Relaxed structures: I4/mmm Ba2SnO4(001) on Fm-3m PbS(100)

1 cell of Ba2SnO4(001) on 1 of PbS(100), with [100] along [011]; the film is strained by +1.4% and +1.4% in the plane and −0.8% along its normal. The learned potential PET-MAD placed the film on the substrate, for up to three pairs of terminations. DFT then relaxed up to 6 Å on each side of the interface, with the rest of the substrate held and the rest of the film rigid, and the same atoms of each slab alone.

The strained slab of I4/mmm Ba2SnO4(001) alone (6 Ba, 12 O and 3 Sn atoms), relaxed in r2SCAN+rVV10:
21
Lattice="4.2033 0 0 0 4.2033 0 0 0 30.24" pbc="T T F"
O 4.172 0.012 6.512
Ba 2.07 2.114 6.645
O 2.071 0.012 8.543
Sn 4.172 0.012 8.538
O 4.172 2.114 8.543
Ba 2.07 2.114 10.464
O 4.172 0.013 10.593
O 2.071 2.113 13.064
Ba 4.173 0.011 13.2
O 2.074 0.011 15.121
Sn 2.072 2.113 15.122
O 4.174 2.113 15.122
Ba 4.174 0.011 17.043
O 2.071 2.113 17.179
O 4.173 0.017 19.641
Ba 2.067 2.112 19.778
O 2.069 0.013 21.692
Sn 4.17 0.013 21.695
O 4.172 2.116 21.692
Ba 2.072 2.113 23.606
O 4.169 0.016 23.721
